Relaxed structures: amorphous Si58B22Na12P8 oxide

A learned potential made each cell by melting and quenching, and DFT then relaxed it at 0 K.

A cell of the glass, with its volume free (B8Na5O64P3Si21), relaxed in r2SCAN+rVV10:
101
Lattice="11.3313 0 0 0 11.3313 0 0 0 11.3313" pbc="T T T"
O 6.39 0.442 0.045
O 3.039 10.338 0.269
O 8.202 4.435 0.509
B 3.369 9.051 0.458
B 3.927 7.253 0.627
Si 9.089 3.097 0.84
O 4.455 6.095 0.779
O 7.894 7.095 0.802
O 5.623 2.728 0.924
P 6.485 1.555 1.13
O 8.005 1.881 1.128
Na 3.63 3.968 1.168
O 4.297 8.506 1.332
Si 8.374 5.732 1.501
O 9.9 5.768 1.992
O 10.061 3.35 2.08
Na 6.066 7.572 2.324
O 6.179 0.757 2.423
B 10.389 4.63 2.705
O 7.267 5.502 2.71
O 0.606 4.673 2.792
O 9.121 0.579 3.371
O 7.608 2.971 3.461
O 2.672 3.606 3.576
O 0.139 10.561 3.561
O 5.22 4.208 3.703
Si 6.836 4.361 3.785
Si 5.653 0.713 3.987
P 1.373 4.294 4.039
O 9.228 9.182 4.008
O 2.445 10.087 3.961
O 9.859 4.68 4.051
O 5.016 10.58 4.141
Si 9.927 10.674 4.067
Si 8.312 1.721 4.248
O 4.5 1.796 4.239
B 1.147 10.103 4.374
Si 4.088 3.347 4.552
O 1.713 5.583 4.825
O 7.009 0.954 4.864
Si 3.776 9.888 4.896
O 0.527 3.371 4.972
O 7.525 7.318 4.968
O 4.152 8.309 5.072
Si 8.886 8.155 5.232
O 9.337 2.38 5.327
Si 10.219 3.724 5.269
O 7.215 4.771 5.316
O 10.081 7.123 5.629
O 0.826 9.63 5.636
O 9.914 11.103 5.631
O 3.703 3.753 5.981
B 1.837 6.04 6.149
Si 7.04 6.186 6.072
O 5.502 6.433 6.4
Si 4.278 7.438 6.441
O 3.418 10.47 6.369
O 10.09 4.579 6.627
O 3.003 6.49 6.606
O 8.577 9.033 6.565
O 5.988 10.599 6.789
Si 10.499 6.137 6.863
O 0.778 6.152 6.97
Si 9.347 10.388 6.956
Si 0.8 10.171 7.163
O 1.165 0.419 7.287
O 7.867 6.302 7.428
O 8.292 0.095 7.591
O 4.333 8.408 7.744
P 6.716 0.008 7.808
Si 3.436 9.752 7.835
O 10.649 9.969 7.829
O 6.286 1.469 8.027
Na 4.086 4.167 8.032
O 1.852 9.266 8.022
O 9.975 6.702 8.298
B 8.601 6.832 8.472
B 6.884 2.7 8.553
Si 0.912 1.185 8.712
O 10.672 1.538 8.697
O 6.178 3.771 8.677
O 1.907 2.433 8.946
O 8.229 2.563 8.908
O 3.739 10.712 9.089
O 6.65 10.574 9.171
O 8.027 7.403 9.544
Si 9.384 1.746 9.641
O 1.276 0.07 9.872
B 2.892 2.653 9.972
Na 0.681 8.018 9.961
O 8.825 0.331 10.246
O 3.409 3.823 10.211
Si 2.846 11.322 10.33
Si 7.473 10.845 10.55
O 3.294 1.489 10.691
Na 5.648 4.555 10.695
O 9.931 2.611 10.899
Si 8.619 8.062 10.969
O 10.153 8.21 11.023
O 2.911 7.901 11.121
O 7.725 9.438 11.242

A cell of the glass, with its volume free (B8Na3O63P3Si21), relaxed in r2SCAN+rVV10:
98
Lattice="11.1145 0 0 0 11.1145 0 0 0 11.1145" pbc="T T T"
Si 5.586 1.65 0.032
B 9.38 0.75 0.105
O 1.507 2.752 0.053
O 8.521 3.814 0.088
Si 1.037 5.861 0.22
O 8.55 9.179 0.204
B 5.807 9.954 0.325
O 4.11 2.196 0.415
O 1.143 7.446 0.496
Si 2.45 8.322 0.929
Si 2.644 2.242 1.066
O 9.221 1.511 1.22
O 6.634 2.141 1.16
Si 8.142 2.749 1.25
O 2.284 0.831 1.667
O 1.357 5.212 1.701
O 3.559 7.386 1.655
O 5.737 9.835 1.667
O 1.974 9.492 1.88
Na 9.749 9.303 2.161
O 2.755 3.301 2.353
O 8.039 5.859 2.404
B 4.158 6.539 2.513
O 8.293 3.517 2.659
Si 1.693 10.841 2.695
P 2.187 4.65 2.836
B 8.819 4.789 2.795
O 5.466 6.547 2.796
O 0.085 11.052 2.931
Si 6.564 9.676 3.037
O 7.364 8.266 3.148
O 3.401 5.53 3.154
O 7.721 10.775 3.203
O 10.058 4.976 3.292
Si 7.004 6.691 3.299
O 11.07 2.502 3.453
O 1.069 8.364 4.037
Si 10.735 1.041 4.096
O 1.365 4.529 4.094
O 5.376 9.789 4.129
O 2.472 11.068 4.096
B 7.845 0.708 4.172
Si 10.866 3.914 4.284
O 9.189 0.945 4.503
Na 4.653 1.056 4.585
O 6.853 1.352 4.72
O 7.175 6.161 4.816
O 3.419 8.285 5.059
P 1.841 8.517 5.27
B 1.809 0.12 5.447
O 0.532 0.718 5.376
Si 4.817 9.05 5.454
O 10.286 3.773 5.702
Na 8.325 2.768 5.976
O 5.945 8.07 5.994
O 1.699 9.834 6.056
O 2.726 0.854 6.3
Si 6.636 6.638 6.282
O 1.478 7.395 6.291
O 4.606 10.176 6.55
O 5.418 5.658 6.753
Si 3.742 0.174 7.335
O 7.777 6.657 7.397
O 6.362 3.389 7.49
B 2.13 7.071 7.454
O 4.79 1.324 7.721
O 2.217 5.759 7.706
O 7.454 0.995 7.886
Si 5.645 4.76 8.089
Si 6.166 1.956 8.207
O 2.681 8.004 8.28
O 9.883 10.944 8.394
O 1.858 3.419 8.672
O 3.21 10.594 8.687
Si 8.344 0.033 8.839
O 4.231 4.448 8.81
B 7.812 6.149 8.773
Si 2.669 4.781 8.891
O 8.938 5.25 8.97
O 7.687 9.663 8.959
O 0.958 1.081 9.149
O 6.57 5.506 9.146
Si 2.47 9.283 9.237
O 0.877 9.586 9.385
Si 0.007 10.934 9.45
Si 0.892 2.602 9.649
O 10.488 3.147 9.644
O 7.979 7.309 9.749
O 6.049 2.314 9.767
Si 9.601 4.433 10.151
P 7.671 8.694 10.222
O 8.361 0.764 10.295
O 2.231 5.429 10.331
O 6.159 8.837 10.673
O 3.098 8.935 10.693
O 5.547 0.043 10.861
O 10.688 5.389 10.939
O 10.544 0.065 10.97

A cell of the glass, with its volume free (B8Na5O64P3Si21), relaxed in r2SCAN+rVV10:
101
Lattice="10.9714 0 0 0 10.9714 0 0 0 10.9714" pbc="T T T"
B 5.663 1.984 0.05
O 8.325 2.852 0.007
B 1.223 4.986 0.057
O 1.11 0.949 0.186
Si 7.259 3.98 0.351
O 4.704 1.117 0.558
Si 10.449 8.636 0.578
O 5.822 3.214 0.653
O 6.786 9.58 0.708
O 5.49 6.397 0.824
Si 1.177 2.375 0.966
O 1.396 5.255 1.529
O 9.294 9.329 1.473
O 2.697 2.46 1.635
O 7.556 4.911 1.641
O 0.426 7.749 1.557
Si 3.786 1.288 1.867
Si 7.773 9.036 1.905
Si 6.562 6.141 2.007
O 7.476 7.467 2.145
O 3.016 10.819 2.117
O 0.15 2.328 2.213
Si 0.696 6.387 2.423
Na 2.955 4.379 3.103
O 4.593 1.611 3.249
O 5.599 5.757 3.247
O 10.321 6.034 3.288
O 7.491 9.776 3.312
O 1.823 6.618 3.614
Si 2.435 10.629 3.663
Si 0.518 2.2 3.819
O 1.863 9.158 3.893
O 1.359 0.783 3.958
O 1.269 3.469 4.347
O 7.921 5.536 4.27
B 4.564 0.907 4.449
Si 9.295 6.375 4.479
O 9.044 7.982 4.52
O 10.063 1.82 4.583
Si 6.354 5.333 4.623
O 3.754 10.791 4.609
Si 2.039 7.786 4.711
Si 8.177 9.342 4.736
O 5.846 3.871 4.997
O 9.176 10.524 5.194
O 3.472 7.605 5.446
O 5.295 1.324 5.508
P 9.334 1.05 5.716
O 5.917 6.429 5.698
O 6.979 8.987 5.777
O 0.958 7.652 5.922
O 8.026 1.65 6.01
O 9.754 5.883 5.98
Si 5.316 2.828 6.107
Na 1.077 4.826 6.073
O 3.757 3.219 6.434
Si 6.479 7.665 6.575
O 10.305 0.969 6.914
O 7.876 4.35 7.018
Si 3.642 7.548 7.081
Si 8.699 5.706 7.24
O 0.369 9.831 7.237
O 7.745 7.026 7.35
O 5.156 8.048 7.43
Si 1.019 8.415 7.394
O 6.152 2.809 7.477
O 1.56 3.299 7.642
O 3.08 6.074 7.573
B 7.47 3.188 7.684
O 2.614 8.613 7.745
P 2.965 2.808 7.787
B 10.527 10.801 7.879
O 3.279 1.407 8.147
O 9.252 10.176 8.228
Na 5.259 0.395 8.264
O 0.431 7.4 8.498
O 8.235 2.633 8.639
O 9.515 5.648 8.608
O 3.698 3.77 8.832
Na 10.674 2.741 8.86
O 0.215 0.448 9.043
Si 3.356 5.346 9.045
O 7.15 9.988 9.196
B 8.425 10.653 9.152
O 4.74 6.128 9.337
Si 10.42 6.623 9.522
B 7.91 1.944 9.903
O 8.66 0.707 9.992
O 6.448 1.589 9.999
O 6.738 7.737 9.983
O 4.875 9.481 10.045
O 7.027 5.074 10.099
P 6.309 9.218 10.231
B 0.482 0.083 10.298
O 2.359 5.529 10.261
Si 5.994 6.304 10.262
O 9.669 7.773 10.411
O 0.041 5.654 10.611
O 0.406 9.738 10.798
O 1.037 3.538 10.85
Na 2.898 9.87 10.887

A cell of the glass, with its volume free (B8Na5O64P3Si21), relaxed in r2SCAN+rVV10:
101
Lattice="11.2864 0 0 0 11.2864 0 0 0 11.2864" pbc="T T T"
Si 6.007 1.146 0.01
O 2.333 10.845 0.026
O 8.624 7.48 0.127
O 2.265 2.161 0.266
Si 7.121 7.277 0.649
Si 2.69 9.37 0.551
O 0.344 3.841 0.696
Si 0.013 5.408 0.747
O 1.386 6.266 0.72
O 6.265 11.065 0.821
B 5.482 3.688 0.924
O 6.071 2.387 1.032
O 4.228 9.326 0.979
Si 1.239 2.698 1.379
O 6.648 8.577 1.422
Si 5.629 9.815 1.628
O 7.082 6.025 1.714
O 1.692 8.981 1.755
O 0.14 1.567 1.851
Na 9.23 2.983 2.04
O 4.955 4.258 1.97
O 10.545 5.692 2.148
O 10.737 8.291 2.181
B 0.454 9.221 2.272
O 1.981 3.198 2.726
Na 3.833 5.974 2.77
O 3.765 1.172 2.938
O 0.204 10.41 2.872
Si 10.269 7.018 3.066
Si 0.116 0.675 3.215
Na 5.656 2.471 3.221
P 7.581 5.763 3.161
O 5.514 10.168 3.176
O 8.022 4.371 3.34
O 8.649 6.888 3.38
Si 2.698 2.024 3.678
O 4.167 8.037 3.809
O 9.917 0.922 3.879
O 6.422 6.157 4.125
O 1.333 1.146 4.186
O 10.938 7.05 4.485
O 9.137 9.635 4.512
O 1.933 7.627 4.634
B 3.06 8.352 4.562
Si 4.986 9.531 4.6
Si 8.997 11.248 4.841
O 7.531 0.588 4.889
O 3.305 2.838 4.987
O 3.377 9.551 5.223
B 0.678 7.632 5.342
O 6.201 8.598 5.254
B 6.217 0.617 5.352
Si 6.214 7.038 5.517
O 5.394 10.891 5.543
O 5.752 1.906 5.558
O 0.26 9.033 5.732
Si 9.992 9.398 5.932
Si 4.443 2.66 6.118
Na 1.665 10.863 6.078
O 4.834 6.581 6.217
O 9.782 11.028 6.304
O 0.719 6.79 6.546
O 5.093 4.03 6.641
O 9.79 5.804 6.637
O 7.36 6.615 6.566
B 11.138 5.825 6.866
O 9.257 8.416 6.977
O 1.16 1.731 7.168
O 2.883 5.222 7.161
Si 4.482 5.395 7.234
Si 8.769 6.889 7.257
O 3.689 1.942 7.406
Na 10.223 2.74 7.569
O 0.311 4.723 7.603
P 2.28 2.006 8.086
Si 1.78 4.885 8.257
O 8.237 3.136 8.703
O 2.17 3.382 8.834
O 4.947 5.648 8.75
O 8.719 6.69 8.865
O 11.017 10.554 9.13
O 2.375 0.971 9.213
O 9.578 1.252 9.438
O 1.768 5.969 9.431
B 9.855 11.244 9.568
B 10.313 9.498 9.725
P 8.369 2.292 9.91
O 10.628 8.204 9.855
O 7.115 1.315 10.1
Si 9.562 7.005 10.198
O 9.155 10.181 10.164
Si 5.16 5.641 10.351
O 4.521 1.042 10.638
O 2.433 8.282 10.649
O 10.412 5.743 10.726
O 6.217 6.816 10.694
Si 2.931 0.936 10.762
Si 2.341 6.675 10.763
O 5.587 4.192 10.891
O 3.785 6.07 11.103
O 8.778 2.839 11.222

A cell of the glass, with its volume free (B8Na5O64P3Si21), relaxed in r2SCAN+rVV10:
101
Lattice="11.2876 0 0 0 11.2876 0 0 0 11.2876" pbc="T T T"
O 2.468 8.734 0.012
O 6.834 8.619 0.115
O 7.844 2.116 0.315
O 9.993 3.26 0.281
Na 10.254 8.388 0.365
O 8.323 6.661 0.588
P 7.337 10.095 0.675
O 8.814 10.056 0.86
O 1.307 4.998 0.963
B 8.795 2.93 1.071
O 8.088 4.15 1.521
Si 1.971 9.248 1.52
Na 4.889 8.82 1.554
O 0.442 9.47 1.685
O 6.425 10.366 1.805
O 2.904 10.598 1.799
Si 8.436 5.653 1.899
Na 10.355 11.228 2.013
O 9.241 2.114 2.228
O 2.593 2.913 2.242
Si 1.958 4.423 2.3
O 2.686 8.059 2.408
O 9.938 5.805 2.535
O 3.147 5.444 2.699
B 3.52 11.042 2.933
O 7.43 6.32 2.972
O 3.598 1.056 3.344
B 3.258 2.371 3.299
Si 3.384 6.918 3.274
O 4.997 7.213 3.251
O 0.758 4.334 3.373
Si 9.209 2.313 3.813
Si 10.63 4.981 3.769
O 4.098 10.103 3.759
Si 6.206 6.383 3.996
O 9.587 3.828 4.245
O 5.665 4.874 4.205
O 10.35 1.277 4.371
O 3.593 3.189 4.366
O 7.851 1.839 4.544
O 2.903 6.855 4.808
O 10.998 5.924 5.024
O 5.866 0.199 5.051
Si 4.818 3.887 5.143
Si 4.673 10.448 5.251
O 6.653 7.075 5.383
O 1.977 8.95 5.365
Si 6.688 1.463 5.578
O 9.624 10.35 5.6
O 0.858 0.022 5.652
Si 10.566 0.381 5.689
O 5.753 2.757 5.749
B 2.547 7.765 5.739
O 5.167 9.093 5.951
O 9.761 7.778 6.23
O 3.423 10.998 6.162
Si 1.96 10.309 6.257
O 4.325 4.842 6.386
Si 10.451 6.356 6.472
Si 6.347 8.165 6.568
Si 9.245 9.212 6.709
O 7.648 9.109 6.849
O 9.442 5.224 6.982
O 7.117 1.093 7.1
O 10.252 1.161 7.078
O 2.745 7.474 7.056
O 0.356 6.534 7.559
O 8.035 3.151 7.673
O 1.53 9.918 7.768
P 3.978 4.581 7.884
O 5.829 7.524 7.941
B 7.248 2.097 8.017
O 2.477 5.05 7.994
O 7.058 5.517 8.017
O 10.112 9.641 8.023
Si 8.395 4.683 8.079
Si 1.876 6.577 8.069
O 4.057 3.143 8.223
Si 10.31 1.239 8.695
B 6.089 6.321 8.655
Si 0.233 9.957 8.739
O 4.799 5.501 8.795
Na 1.906 2.696 8.876
O 10.82 2.714 9.078
O 0.158 0.21 9.259
O 6.664 1.974 9.275
O 8.945 0.873 9.441
O 9.109 4.691 9.534
O 2.114 7.182 9.547
O 8.68 7.907 9.775
O 0.533 8.914 9.932
O 0.434 4.79 10.132
O 6.484 6.564 10.117
Si 10.38 3.898 10.157
Si 7.633 1.192 10.345
B 1.736 8.281 10.255
Na 4.813 3.425 10.42
O 2.624 3.849 10.617
P 7.628 7.423 10.676
O 6.969 11.035 10.735
B 1.558 4.516 10.971
